Relaxed surfaces of SrS2Li2 (P-3m1)

Miller indices refer to the conventional cell with roughly a = 4.2 Å, c = 6.8 Å. A slab's termination, or an adsorbate's site, needn't be the most stable one. Unless it was free, the lattice is the bulk crystal's, which may come from another functional.

A (01-11) slab (10 Li, 10 S and 5 Sr atoms), relaxed in r2SCAN+rVV10:
25
Lattice="4.1313 0 0 -2.0657 7.7099 0 0 0 29.8849" pbc="T T F"
Li 2.066 4.359 7.978
S 0 5.583 8.37
Sr 2.066 7.701 8.607
S 2.066 2.117 8.845
Li 0 3.39 9.529
Li 0 5.946 10.846
S 2.066 7.238 11.518
Sr 2.066 1.662 11.774
S 0 3.797 12.011
Li 2.066 5.079 12.67
Li 2.066 7.615 14.036
S 2.066 1.182 14.715
Sr 0 3.321 14.942
S 2.066 5.459 15.17
Li 0 6.736 15.849
Li 2.066 1.563 17.215
S 0 2.844 17.873
Sr 2.066 4.979 18.111
S 0 7.114 18.367
Li 0 0.695 19.039
Li 0 3.252 20.356
S 2.066 4.524 21.04
Sr 0 6.65 21.278
S 0 1.059 21.515
Li 2.066 2.282 21.907

A (0001) slab (4 Li, 4 S and 2 Sr atoms), relaxed in r2SCAN+rVV10:
10
Lattice="4.1313 0 0 -2.0657 3.5778 0 0 0 27.4398" pbc="T T F"
Li 0 2.385 7.812
S 2.066 1.193 8.491
Sr 0 0 10.306
S 0 2.385 12.089
Li 2.066 1.193 12.911
Li 0 2.385 14.529
S 2.066 1.193 15.35
Sr 0 0 17.134
S 0 2.385 18.949
Li 2.066 1.193 19.628

A (01-12) slab (12 Li, 12 S and 6 Sr atoms), relaxed in r2SCAN+rVV10:
30
Lattice="4.1313 0 0 0 9.8917 0 0 0 28.6848" pbc="T T F"
S 2.066 2.067 7.78
Li 0 3.339 7.985
Sr 0 0.015 8.163
S 2.066 7.821 8.642
Li 0 6.628 8.691
S 0 4.709 10.128
Li 2.066 6.117 10.414
Sr 2.066 2.582 10.645
Li 2.066 8.963 10.866
S 0 0.489 11.103
S 2.066 7.266 12.645
Li 0 8.699 12.864
Sr 0 5.176 13.105
Li 0 1.646 13.344
S 2.066 3.086 13.579
S 0 9.855 15.105
Li 2.066 1.403 15.341
Sr 2.066 7.765 15.58
Li 2.066 4.242 15.821
S 0 5.675 16.04
S 2.066 2.56 17.582
Li 0 3.978 17.819
Sr 0 0.468 18.04
Li 0 6.824 18.271
S 2.066 8.232 18.557
S 0 5.12 20.043
Li 2.066 6.313 19.994
Sr 2.066 3.034 20.522
Li 2.066 9.602 20.7
S 0 0.982 20.905

A (01-13) slab (12 Li, 12 S and 6 Sr atoms), relaxed in r2SCAN+rVV10:
30
Lattice="4.1313 0 0 -2.0657 12.722 0 0 0 26.8383" pbc="T T F"
S 2.066 1.997 7.847
Li 0 3.344 7.821
Sr 0 0.061 8.597
S 0 10.797 9.467
S 0 5.007 9.694
Li 2.066 6.287 9.702
Li 2.066 9.654 9.755
Sr 2.066 3.01 10.568
S 0 1.042 11.412
Li 0 12.333 11.431
S 2.066 8.009 11.533
Li 0 9.461 11.528
Sr 0 6.034 12.47
S 2.066 4.101 13.349
Li 0 2.628 13.388
S 0 10.992 13.489
Li 2.066 12.465 13.45
Sr 2.066 9.058 14.368
Li 2.066 5.632 15.311
S 0 7.084 15.306
S 0 1.329 15.427
Li 2.066 2.76 15.407
Sr 0 12.082 16.27
Li 0 5.439 17.083
Li 0 8.806 17.136
S 2.066 10.086 17.144
S 2.066 4.296 17.372
Sr 0 2.31 18.241
S 2.066 0.374 18.992
Li 2.066 11.749 19.018

A (0001) slab (6 Li, 6 S and 3 Sr atoms), relaxed in r2SCAN+rVV10 with the first 7 atoms held:
15
Lattice="4.1313 0 0 -2.0657 3.5778 0 0 0 34.2693" pbc="T T F"
Li 2.066 1.193 12.91
Li 0 2.385 14.53
S 2.066 1.193 15.351
Sr 0 0 17.135
S 0 2.385 18.918
Li 2.066 1.193 19.74
Li 0 2.385 21.359
Li 0 2.385 7.812
S 2.066 1.193 8.491
Sr 0 0 10.306
S 0 2.385 12.089
S 2.066 1.193 22.18
Sr 0 0 23.963
S 0 2.385 25.778
Li 2.066 1.193 26.458

A (01-11) slab (14 Li, 14 S and 7 Sr atoms), relaxed in r2SCAN+rVV10 with the first 9 atoms held:
35
Lattice="4.1313 0 0 -2.0657 7.7099 0 0 0 36.2234" pbc="T T F"
S 2.066 5.454 15.171
Li 0 6.735 15.846
Li 2.066 1.566 17.208
S 0 2.848 17.883
Sr 2.066 4.981 18.112
S 0 7.114 18.34
Li 0 0.685 19.016
Li 0 3.227 20.377
S 2.066 4.508 21.052
Li 2.066 4.359 7.978
S 0 5.583 8.37
Sr 2.066 7.701 8.607
S 2.066 2.117 8.845
Li 0 3.39 9.529
Li 0 5.946 10.846
S 2.066 7.238 11.518
Sr 2.066 1.662 11.774
S 0 3.797 12.011
Li 2.066 5.079 12.67
Li 2.066 7.615 14.036
S 2.066 1.182 14.715
Sr 0 3.321 14.942
Sr 0 6.641 21.281
S 0 1.07 21.508
Li 2.066 2.347 22.187
Li 2.066 4.883 23.553
S 0 6.165 24.212
Sr 0 0.59 24.449
S 2.066 2.724 24.706
Li 0 4.016 25.377
Li 0 6.572 26.695
S 0 0.135 27.378
Sr 2.066 2.261 27.617
S 0 4.379 27.853
Li 2.066 5.603 28.246
